Relaxed structures from a DFT study of an O vacancy near the interface of amorphous Al2O3 on amorphous In3GaZn2O8

They can include metastable forms and reference structures, such as a clean host or a free molecule. Learned potentials proposed many of the starting structures, and made any amorphous part.

A reaction's end (Al52Ga10In30O157Zn20), relaxed in r2SCAN:
269
Lattice="11 0 0 0 11 0 0 0 26.1985" pbc="T T T"
O 0.423 10.156 0.242
In 8.3 3.502 0.302
O 7.562 9.428 0.266
In 2.483 3.665 0.569
O 5.564 7.054 0.568
Zn 6.96 0.196 0.868
Zn 3.537 0.296 0.866
O 9.289 5.176 0.961
In 3.459 7.19 1.01
Ga 5.757 5.167 1.059
In 9.443 9.176 1.134
O 5.969 3.151 1.153
O 1.414 7.829 1.203
O 3.859 5.102 1.392
In 0.117 6.107 1.443
Zn 0 2.517 1.62
O 9.143 2.256 1.7
O 3.263 2.055 1.906
Zn 1.563 9.846 1.972
O 1.035 4.025 2.277
O 5.785 0.116 2.404
O 9.425 7.503 2.4
O 0.824 0.879 2.561
O 8.792 10.575 2.563
O 6.536 5.621 2.741
Zn 8.463 5.717 2.656
In 5.282 2.124 2.81
O 3.879 7.254 3.062
In 4.134 9.548 3.318
Zn 4.061 5.176 3.409
Ga 10.298 0.142 3.476
Ga 2.303 1.607 3.475
Zn 8.806 2.746 3.524
O 0.544 6.549 3.609
O 0.219 9.489 3.563
O 7.109 1.961 3.939
O 9.407 4.523 3.995
Ga 10.157 7.772 4.109
O 5.985 8.956 4.107
O 4.673 3.545 4.208
In 7.18 10.68 4.168
O 3.562 0.471 4.252
In 0.613 4.468 4.313
Zn 2.298 7.164 4.257
In 6.366 6.937 4.522
O 9.998 1.531 4.596
O 2.628 5.332 4.828
O 1.732 2.627 4.896
O 8.486 7.184 4.995
O 2.929 8.766 5.154
Zn 1.156 9.518 5.32
In 6.285 2.903 5.628
O 8.788 10.174 5.556
O 6.815 5.023 5.659
O 10.815 8.138 5.874
Zn 4.284 0.514 6.029
O 6.316 0.505 5.995
In 8.915 5.031 6.038
In 3.122 3.917 6.188
O 5.132 6.963 6.243
O 0.064 4.875 6.297
In 9.125 1.06 6.456
Zn 1.151 1.607 6.513
O 4.49 2.397 6.613
O 8.111 2.976 6.734
In 8.843 8.435 6.836
O 1.171 10.671 6.824
Zn 0.36 6.602 7.041
In 3.859 8.305 7.068
Zn 5.834 5.514 7.296
O 10.592 1.96 7.53
O 9.334 6.462 7.637
O 4.261 10.334 7.605
O 2.095 2.862 7.724
O 1.762 7.788 7.836
O 7.132 8.758 7.981
In 6.397 10.778 8.005
O 4.152 4.74 8.066
Ga 0.916 9.497 8.187
O 8.331 0.561 8.366
In 3.97 2.564 8.695
In 7.763 2.787 8.837
O 10.159 9.185 8.78
O 5.927 1.732 8.911
O 6.812 4.846 8.893
In 0.363 3.041 9.085
Zn 8.623 5.617 9.233
O 4.333 8.054 9.209
O 9.429 3.869 9.684
Zn 2.289 7.508 9.775
O 1.783 9.684 9.819
In 6.538 8.176 9.902
In 3.918 10.126 9.858
O 3.232 1.104 10.006
In 4.823 5.211 10.036
In 9.268 0.074 10.137
O 6.039 10.218 10.193
Ga 10.157 8.065 10.323
O 10.824 1.379 10.399
O 1.833 3.746 10.374
O 8.498 7.217 10.398
O 0.534 6.917 10.588
Zn 1.464 0.457 10.662
O 4.624 3.262 10.717
Zn 5.948 1.65 10.916
O 7.946 1.667 10.858
O 3.201 6.319 11.042
O 6.008 6.51 11.141
O 9.859 9.526 11.508
Ga 2.988 2.752 11.554
In 9.245 2.938 11.822
In 1.429 5.319 11.819
O 3.711 9.539 12.001
Zn 7.875 6.381 12.122
O 2.087 1.296 12.323
In 4.472 7.487 12.287
O 10.852 4.001 12.395
O 7.944 4.519 12.565
O 5.305 1.235 12.683
O 6.231 8.576 12.675
O 2.888 4.083 12.841
Zn 5.519 10.353 12.766
O 10.005 1.406 13.306
Ga 9.915 8.969 13.286
O 8.694 7.569 13.48
Ga 0.824 1.44 13.606
O 0.619 8.389 13.732
In 2.454 9.478 13.65
O 0.904 5.668 13.996
O 3.4 7.533 14.009
Al 10.954 4.224 14.118
Ga 5.88 2.056 14.199
O 5.675 3.903 14.234
Al 7.532 4.214 14.257
Zn 3.848 4.511 14.343
O 7.687 2.414 14.475
In 7.122 8.502 14.572
O 1.312 10.96 14.594
O 0.918 2.889 14.739
O 6.346 10.453 14.668
O 9.41 9.923 14.817
Al 0.749 7.088 14.936
O 9.432 4.506 14.966
In 9.128 1.077 15.214
O 7.273 5.701 15.34
O 3.047 9.382 15.732
O 10.202 7.244 15.848
O 5.233 1.568 15.925
O 4.045 5.759 15.904
Al 8.972 5.949 15.927
Al 3.633 7.633 15.854
O 5.614 7.677 15.948
O 1.912 6.874 16.219
Al 6.137 0.059 16.284
O 2.99 3.516 16.303
Al 9.761 8.951 16.297
Al 1.803 10.521 16.284
Al 5.77 5.845 16.386
Al 1.212 2.641 16.492
O 8.074 8.471 16.621
O 10.376 2.062 16.704
Al 2.373 5.187 16.702
O 7.816 0.395 16.802
O 2.026 1.14 16.911
Al 4.531 2.864 16.956
O 0.269 9.713 16.964
O 0.634 4.3 17.085
O 5.734 4.173 17.226
Al 9.775 3.564 17.449
O 5.49 9.85 17.401
O 8.884 5.14 17.504
Al 6.536 8.277 17.488
O 8.035 2.869 17.87
O 3.847 7.756 17.868
O 6.625 6.403 17.968
Al 7.268 4.451 18.116
O 2.579 10.255 18.242
Al 7.912 1.208 18.365
Al 4.083 9.409 18.357
O 4.201 2.018 18.455
O 2.542 5.309 18.458
Al 2.531 1.132 18.732
Al 0.823 9.618 18.703
O 1.423 2.572 18.869
Al 2.708 6.967 18.957
Al 1.109 4.374 19.104
O 6.471 0.588 19.204
O 10.176 3.494 19.248
O 1.32 7.995 19.187
O 6.828 8.553 19.249
O 10.153 9.095 19.335
O 9.319 0.884 19.403
O 0.03 5.744 19.517
O 0.774 0.207 19.606
Al 10.88 1.855 19.583
Al 7.213 6.822 19.689
O 7.503 4.742 19.881
Al 5.06 1.53 19.961
Al 9.426 5.043 20.041
Al 10.663 7.441 19.956
O 8.916 6.815 20.079
O 4.532 9.366 20.154
Al 6.384 9.988 20.317
Al 9.482 10.363 20.315
O 3.358 0.87 20.415
O 3.442 6.79 20.548
O 5.903 2.834 20.947
O 1.845 4.322 20.912
O 5.93 6.397 20.863
O 7.971 10.203 21.118
O 0.418 1.919 21.327
Al 6.117 4.648 21.302
Al 4.828 7.772 21.294
O 5.557 0.354 21.427
Al 0.941 0.207 21.506
Al 3.782 10.468 21.52
Al 2.96 5.502 21.639
O 2.06 9.839 21.585
O 0.154 7.433 21.671
O 9.777 4.677 21.757
O 10.401 10.423 21.801
O 6.182 8.761 21.973
Al 1.392 3.103 22.11
O 4.369 4.559 22.191
Al 6.439 1.692 22.268
Al 1.71 8.169 22.425
Al 0.175 5.771 22.58
O 3.646 8.311 22.584
O 8.133 2.136 22.707
Al 7.579 9.49 22.684
O 7.166 4.775 22.815
O 1.953 6.34 22.809
Al 8.721 3.864 22.921
O 2.787 2.382 22.977
O 0.725 4.092 23.343
O 3.963 10.886 23.349
O 1.007 0.433 23.495
Al 4.145 3.386 23.506
O 9.017 8.862 23.516
Al 10.482 10.001 23.496
O 5.575 2.34 23.688
O 7.04 10.965 23.657
Al 2.653 0.873 23.922
O 0.779 8.818 23.908
O 10.177 5.958 24.037
O 5.032 6.41 24.026
Al 6.568 5.709 24.232
Al 4.16 7.87 24.2
Al 8.35 1.2 24.252
Al 5.383 10.736 24.409
Al 9.323 7.377 24.52
O 9.812 0.298 24.627
O 9.306 3.509 24.566
O 7.603 7.045 24.846
O 5.403 9.028 24.831
Al 10.971 4.192 24.924
O 3.997 3.374 25.277
Al 0.507 0.739 25.401
O 2.847 8.044 25.36
O 2.339 0.766 25.614
Al 5.648 2.536 25.616
O 6.577 4.539 25.558
O 7.425 1.728 25.661
Al 1.049 8.486 25.682
O 0.426 2.51 25.847
Al 6.569 8.138 25.844
O 5.129 0.713 25.866
O 10.289 7.863 25.904
O 1.083 5.101 25.997

A reaction's end (Al52Ga10H2In30O157Zn20), relaxed in HSE06:
271
Lattice="11 0 0 0 11 0 0 0 26.1985" pbc="T T T"
O 7.595 9.452 0.167
O 0.415 10.133 0.237
In 8.306 3.501 0.297
O 5.564 7.065 0.509
In 2.513 3.687 0.59
Zn 6.968 0.174 0.859
Zn 3.546 0.307 0.852
Ga 5.763 5.18 1.041
O 9.267 5.159 0.999
In 3.476 7.22 1.016
O 5.977 3.155 1.135
In 9.437 9.154 1.095
O 1.415 7.791 1.176
O 3.871 5.129 1.384
In 0.103 6.088 1.422
Zn 0.018 2.493 1.6
O 9.155 2.258 1.689
O 3.266 2.053 1.906
Zn 1.536 9.813 1.98
H 6.781 7.861 2.129
O 1.043 4.008 2.271
O 5.805 0.1 2.411
O 9.495 7.484 2.357
H 7.105 8.448 2.45
O 0.824 0.87 2.57
O 8.787 10.526 2.551
O 6.506 5.644 2.742
Zn 8.45 5.723 2.691
In 5.308 2.11 2.777
O 3.913 7.274 3.058
Zn 4.108 5.154 3.409
In 4.103 9.558 3.374
Ga 10.284 0.127 3.453
Ga 2.304 1.608 3.48
Zn 8.819 2.724 3.517
O 0.564 6.533 3.6
O 0.212 9.485 3.573
O 7.112 1.951 3.937
O 9.406 4.508 4.006
Ga 10.177 7.765 4.079
O 4.706 3.503 4.17
Zn 2.326 7.131 4.248
In 7.156 10.706 4.212
O 3.537 0.467 4.278
In 0.621 4.47 4.298
O 5.884 9.042 4.335
O 9.976 1.491 4.595
In 6.342 6.981 4.563
O 2.66 5.297 4.816
O 1.721 2.63 4.896
O 8.462 7.214 4.929
O 2.887 8.742 5.165
Zn 1.129 9.512 5.346
In 6.276 2.918 5.606
O 8.748 10.191 5.58
O 6.816 5.037 5.659
O 10.775 8.132 5.857
Zn 4.311 0.547 6.037
O 6.338 0.578 6.037
In 8.915 4.997 6.033
In 3.071 3.922 6.231
O 5.089 6.934 6.247
O 0.07 4.896 6.267
In 9.106 1.071 6.466
Zn 1.124 1.611 6.519
O 4.483 2.441 6.614
O 8.085 2.986 6.736
In 8.818 8.422 6.791
O 1.118 10.675 6.843
Zn 0.332 6.616 7.033
In 3.855 8.317 7.051
Zn 5.812 5.487 7.295
O 10.557 2.041 7.49
O 9.291 6.446 7.598
O 4.285 10.327 7.587
O 2.086 2.84 7.751
O 1.739 7.797 7.828
O 7.129 8.762 7.941
In 6.409 10.785 8.014
O 4.127 4.731 8.085
Ga 0.897 9.497 8.207
O 8.334 0.578 8.389
In 3.974 2.55 8.697
In 7.754 2.791 8.836
O 10.149 9.18 8.794
O 5.93 1.737 8.939
O 6.788 4.841 8.9
In 0.338 3.021 9.098
Zn 8.602 5.615 9.22
O 4.325 8.049 9.172
O 9.407 3.862 9.691
Zn 2.251 7.523 9.769
In 6.513 8.145 9.826
O 1.799 9.669 9.817
In 3.931 10.105 9.841
O 3.263 1.068 9.975
In 4.78 5.223 10.035
In 9.258 0.094 10.164
O 6.042 10.166 10.169
O 10.856 1.331 10.343
Ga 10.118 8.078 10.331
O 1.778 3.783 10.379
O 8.468 7.215 10.386
O 0.495 6.934 10.603
Zn 1.51 0.46 10.657
O 4.575 3.279 10.716
Zn 5.933 1.685 10.935
O 7.952 1.687 10.878
O 3.171 6.342 11.033
O 5.965 6.536 11.11
O 9.819 9.532 11.52
Ga 2.94 2.833 11.563
In 1.382 5.356 11.822
In 9.2 2.98 11.856
O 3.696 9.542 12.013
Zn 7.827 6.428 12.133
O 2.081 1.36 12.305
In 4.443 7.495 12.279
O 10.832 3.997 12.404
O 7.922 4.557 12.593
O 5.347 1.222 12.698
O 6.186 8.539 12.741
O 2.871 4.159 12.84
Zn 5.51 10.335 12.789
O 10.017 1.433 13.322
Ga 9.9 8.983 13.301
O 8.669 7.602 13.497
Ga 0.835 1.46 13.609
In 2.451 9.453 13.668
O 0.605 8.407 13.753
O 0.848 5.696 13.971
O 3.396 7.526 14.015
Al 10.944 4.228 14.125
Ga 5.895 2.043 14.218
O 5.67 3.886 14.253
Al 7.518 4.221 14.277
Zn 3.847 4.499 14.359
O 7.698 2.422 14.473
In 7.102 8.504 14.602
O 1.356 10.978 14.579
O 0.932 2.909 14.744
O 6.354 10.457 14.69
O 9.425 9.949 14.831
Al 0.733 7.093 14.942
O 9.43 4.507 14.984
In 9.134 1.093 15.218
O 7.271 5.694 15.366
O 3.038 9.369 15.739
O 5.248 1.568 15.942
O 4.047 5.758 15.922
Al 8.971 5.947 15.94
O 10.19 7.251 15.857
Al 3.625 7.621 15.86
O 5.614 7.67 15.968
O 1.906 6.853 16.209
Al 6.151 0.06 16.304
O 3.004 3.517 16.306
Al 9.758 8.961 16.297
Al 1.807 10.525 16.28
Al 5.768 5.845 16.409
Al 1.215 2.645 16.498
O 8.07 8.488 16.625
O 10.38 2.074 16.695
Al 2.38 5.183 16.717
O 7.827 0.413 16.805
O 2.027 1.142 16.911
Al 4.541 2.865 16.967
O 0.276 9.714 16.959
O 0.647 4.3 17.093
O 5.74 4.174 17.244
O 5.497 9.846 17.41
Al 9.785 3.569 17.453
O 8.896 5.144 17.517
Al 6.538 8.274 17.499
O 8.048 2.879 17.877
O 3.839 7.753 17.87
O 6.635 6.401 17.977
Al 7.279 4.458 18.122
O 2.583 10.258 18.237
Al 7.921 1.219 18.369
Al 4.082 9.405 18.353
O 4.205 2.019 18.461
O 2.543 5.309 18.468
Al 2.539 1.131 18.73
Al 0.83 9.617 18.695
O 1.43 2.57 18.866
Al 2.711 6.966 18.966
Al 1.11 4.371 19.105
O 6.478 0.595 19.197
O 10.192 3.496 19.247
O 1.326 7.996 19.186
O 6.826 8.543 19.254
O 10.162 9.093 19.326
O 9.332 0.888 19.394
O 0.037 5.745 19.516
O 0.778 0.203 19.599
Al 10.892 1.854 19.579
Al 7.221 6.816 19.698
O 7.51 4.746 19.885
Al 5.067 1.528 19.963
Al 9.434 5.046 20.035
Al 10.671 7.441 19.953
O 8.925 6.814 20.074
O 4.534 9.366 20.148
Al 6.386 9.988 20.31
Al 9.495 10.366 20.3
O 3.365 0.866 20.41
O 3.454 6.786 20.551
O 1.855 4.322 20.912
O 5.94 6.394 20.874
O 5.909 2.834 20.952
O 7.98 10.208 21.094
O 0.435 1.913 21.318
Al 6.126 4.644 21.311
Al 4.839 7.772 21.295
O 5.566 0.358 21.415
Al 0.949 0.201 21.495
Al 3.788 10.464 21.508
Al 2.968 5.5 21.643
O 2.067 9.837 21.579
O 9.788 4.668 21.743
O 0.168 7.428 21.663
O 10.408 10.424 21.787
O 6.188 8.777 21.957
Al 1.402 3.1 22.099
O 4.372 4.552 22.201
Al 6.454 1.689 22.269
Al 1.715 8.165 22.415
Al 0.177 5.765 22.574
O 3.647 8.314 22.575
O 8.141 2.156 22.706
Al 7.586 9.511 22.662
O 7.175 4.776 22.819
O 1.955 6.337 22.807
Al 8.739 3.884 22.927
O 2.786 2.38 22.982
O 0.726 4.082 23.332
O 3.972 10.895 23.329
O 1.01 0.424 23.48
Al 4.149 3.373 23.507
O 9.018 8.87 23.487
Al 10.486 9.997 23.477
O 7.049 10.991 23.627
O 5.577 2.329 23.688
Al 2.653 0.86 23.907
O 0.782 8.815 23.897
O 10.145 5.953 23.994
O 5.049 6.435 23.995
Al 8.369 1.221 24.243
Al 6.571 5.718 24.224
Al 4.163 7.883 24.191
Al 5.395 10.76 24.383
Al 9.328 7.382 24.48
O 9.82 0.294 24.606
O 9.321 3.487 24.568
O 7.61 7.055 24.815
O 5.404 9.053 24.801
Al 0.003 4.105 24.922
O 4.003 3.365 25.279
Al 0.516 0.703 25.382
O 2.859 8.047 25.36
O 2.343 0.714 25.593
O 7.434 1.736 25.649
Al 5.659 2.53 25.608
O 6.587 4.558 25.558
Al 1.051 8.472 25.668
O 0.436 2.463 25.829
Al 6.577 8.156 25.785
O 5.145 0.711 25.858
O 10.291 7.855 25.868
O 1.066 5.049 25.997

A reaction's end (Al52Ga10H2In30O157Zn20), relaxed in HSE06:
271
Lattice="11 0 0 0 11 0 0 0 26.1985" pbc="T T T"
O 0.353 10.189 0.158
In 8.338 3.515 0.267
O 7.542 9.424 0.254
O 5.635 7 0.518
In 2.524 3.795 0.59
Zn 3.482 0.558 0.745
Zn 6.868 0.166 0.842
O 9.343 5.179 0.936
O 5.955 3.169 1.144
Ga 5.772 5.171 1.067
In 3.592 7.361 1.121
In 9.396 9.158 1.121
O 1.457 7.907 1.226
O 3.88 5.184 1.403
In 0.16 6.142 1.429
Zn 0.005 2.561 1.587
O 9.138 2.305 1.7
H 4.365 9.051 1.654
H 2.837 10.455 1.823
O 3.268 2.155 1.941
Zn 1.295 9.902 1.913
O 1.044 4.071 2.261
O 9.479 7.508 2.397
O 5.825 0.128 2.469
O 0.771 0.94 2.576
Zn 8.517 5.705 2.631
O 8.824 10.556 2.576
O 6.598 5.611 2.731
In 5.334 2.132 2.8
O 3.996 7.112 3.228
Zn 4.064 5.11 3.437
Ga 10.29 0.165 3.508
Ga 2.318 1.55 3.464
Zn 8.816 2.751 3.527
In 4.338 9.412 3.474
O 0.587 6.546 3.606
O 0.227 9.523 3.602
O 7.129 1.967 3.966
O 9.439 4.519 3.995
Ga 10.195 7.75 4.115
O 3.519 0.314 4.21
O 4.705 3.493 4.22
O 6.169 8.915 4.224
In 7.25 10.704 4.188
In 0.631 4.445 4.305
Zn 2.346 7.09 4.302
In 6.404 6.861 4.537
O 9.967 1.531 4.633
O 1.756 2.564 4.895
O 2.609 5.25 4.876
O 8.533 7.142 4.998
O 2.972 8.726 5.151
Zn 1.204 9.502 5.33
O 8.815 10.183 5.6
In 6.291 2.867 5.652
O 6.84 4.982 5.674
O 10.84 8.127 5.873
Zn 4.297 0.473 5.997
O 6.326 0.493 5.998
In 8.936 5.011 6.029
In 3.104 3.857 6.227
O 0.065 4.858 6.277
O 5.165 6.932 6.258
In 9.132 1.059 6.499
Zn 1.154 1.581 6.535
O 4.482 2.346 6.612
O 8.1 2.953 6.769
In 8.858 8.411 6.817
O 1.204 10.644 6.842
Zn 0.358 6.582 7.037
In 3.89 8.26 7.08
Zn 5.848 5.473 7.308
O 10.599 1.967 7.54
O 9.337 6.437 7.631
O 4.302 10.28 7.58
O 2.102 2.823 7.765
O 1.785 7.76 7.828
O 7.165 8.748 7.966
In 6.417 10.758 8.002
O 4.172 4.683 8.076
Ga 0.931 9.464 8.193
O 8.337 0.549 8.403
In 3.987 2.514 8.703
O 10.183 9.154 8.781
O 5.944 1.713 8.931
In 7.765 2.777 8.861
O 6.816 4.825 8.917
In 0.357 3 9.12
Zn 8.634 5.596 9.234
O 4.357 8.015 9.194
O 9.429 3.84 9.708
Zn 2.264 7.497 9.782
O 1.815 9.638 9.816
In 3.944 10.076 9.84
In 6.539 8.134 9.851
O 3.274 1.035 9.977
In 4.803 5.197 10.037
In 9.272 0.084 10.171
O 6.049 10.158 10.174
Ga 10.137 8.061 10.326
O 10.87 1.315 10.378
O 1.793 3.766 10.394
O 8.489 7.199 10.399
O 0.511 6.915 10.612
Zn 1.525 0.433 10.664
O 4.588 3.253 10.718
Zn 5.941 1.641 10.929
O 7.96 1.674 10.884
O 3.188 6.312 11.036
O 5.982 6.512 11.122
O 9.83 9.515 11.515
Ga 2.957 2.817 11.575
In 1.393 5.337 11.835
In 9.211 2.962 11.869
O 3.7 9.523 12.011
Zn 7.842 6.407 12.14
O 2.094 1.346 12.311
In 4.455 7.476 12.278
O 10.839 3.988 12.42
O 7.935 4.54 12.604
O 5.345 1.212 12.697
O 6.194 8.534 12.731
Zn 5.503 10.324 12.791
O 2.879 4.141 12.851
O 10.021 1.423 13.329
Ga 9.901 8.971 13.299
O 8.672 7.59 13.502
Ga 0.842 1.452 13.61
O 0.605 8.39 13.749
In 2.451 9.437 13.66
O 0.858 5.68 13.99
O 3.4 7.513 14.011
Al 10.947 4.217 14.143
Ga 5.896 2.035 14.214
O 5.673 3.878 14.254
Al 7.519 4.209 14.285
Zn 3.851 4.494 14.367
O 7.698 2.411 14.476
In 7.104 8.5 14.597
O 1.351 10.96 14.569
O 6.348 10.45 14.686
O 0.927 2.892 14.757
O 9.42 9.94 14.826
Al 0.731 7.085 14.947
O 9.431 4.494 15.005
In 9.138 1.085 15.223
O 7.269 5.688 15.366
O 3.043 9.365 15.729
O 5.244 1.565 15.937
O 4.045 5.756 15.922
Al 8.966 5.946 15.945
O 10.188 7.245 15.86
Al 3.627 7.619 15.856
O 5.613 7.669 15.962
O 1.907 6.858 16.212
Al 6.145 0.057 16.299
O 2.998 3.518 16.309
Al 9.755 8.955 16.295
Al 1.808 10.517 16.27
Al 5.765 5.845 16.409
Al 1.212 2.641 16.515
O 8.068 8.482 16.622
O 10.374 2.068 16.71
Al 2.374 5.184 16.712
O 7.82 0.409 16.804
O 2.025 1.132 16.899
O 0.274 9.71 16.946
Al 4.536 2.862 16.962
O 0.636 4.308 17.082
O 5.733 4.174 17.244
Al 9.773 3.574 17.443
O 5.492 9.846 17.406
O 8.885 5.148 17.524
Al 6.534 8.276 17.495
O 8.038 2.88 17.872
O 3.839 7.753 17.867
O 6.626 6.405 17.976
Al 7.269 4.457 18.124
O 2.58 10.251 18.228
Al 7.909 1.22 18.364
O 4.193 2.011 18.45
Al 4.081 9.404 18.352
O 2.533 5.313 18.463
Al 2.525 1.123 18.718
Al 0.822 9.617 18.682
O 1.418 2.574 18.832
Al 2.701 6.971 18.956
Al 1.093 4.378 19.092
O 6.469 0.596 19.2
O 10.183 3.502 19.24
O 1.314 7.998 19.177
O 6.822 8.552 19.251
O 10.15 9.097 19.308
O 9.32 0.884 19.388
O 0.022 5.753 19.504
O 0.777 0.21 19.574
Al 10.879 1.856 19.553
Al 7.209 6.824 19.694
O 7.498 4.751 19.884
Al 10.659 7.447 19.945
Al 5.05 1.528 19.951
Al 9.421 5.056 20.027
O 8.913 6.824 20.071
O 4.529 9.369 20.148
Al 6.377 9.989 20.317
Al 9.473 10.359 20.29
O 3.351 0.865 20.401
O 3.44 6.799 20.544
O 5.879 2.847 20.93
O 1.832 4.331 20.894
O 5.923 6.403 20.862
O 7.969 10.209 21.106
O 0.421 1.918 21.29
Al 6.1 4.657 21.301
Al 4.825 7.776 21.3
O 5.548 0.366 21.417
Al 0.934 0.202 21.468
Al 3.776 10.466 21.503
Al 2.95 5.506 21.623
O 2.058 9.838 21.567
O 9.768 4.689 21.742
O 0.157 7.435 21.655
O 10.403 10.406 21.762
O 6.179 8.778 21.958
Al 1.372 3.113 22.084
O 4.354 4.568 22.187
Al 6.414 1.716 22.25
Al 1.709 8.171 22.413
Al 0.175 5.776 22.561
O 3.64 8.317 22.585
O 8.104 2.151 22.69
Al 7.578 9.502 22.673
O 7.153 4.781 22.799
O 1.949 6.344 22.792
O 2.773 2.401 22.944
Al 8.704 3.876 22.895
O 0.714 4.097 23.322
O 3.946 10.901 23.331
O 0.978 0.436 23.432
Al 4.123 3.397 23.501
O 9.019 8.877 23.508
Al 10.487 10.011 23.465
O 7.021 10.968 23.647
O 5.554 2.353 23.674
Al 2.616 0.885 23.852
O 0.779 8.822 23.894
O 10.203 5.98 24.023
O 5.058 6.436 23.996
Al 8.312 1.207 24.223
Al 6.574 5.709 24.228
Al 4.147 7.866 24.205
Al 5.364 10.746 24.388
O 9.288 3.559 24.533
Al 9.35 7.391 24.507
O 9.789 0.329 24.552
O 7.628 7.045 24.816
O 5.394 9.04 24.821
Al 10.961 4.213 24.906
Al 0.449 0.788 25.335
O 3.992 3.395 25.273
O 2.855 8.036 25.377
O 2.269 0.842 25.525
O 6.581 4.509 25.533
O 7.421 1.749 25.642
Al 5.677 2.598 25.588
Al 1.071 8.495 25.669
O 5.131 0.739 25.85
O 0.336 2.531 25.814
Al 6.573 8.129 25.799
O 10.308 7.864 25.91
O 1.082 5.113 25.981
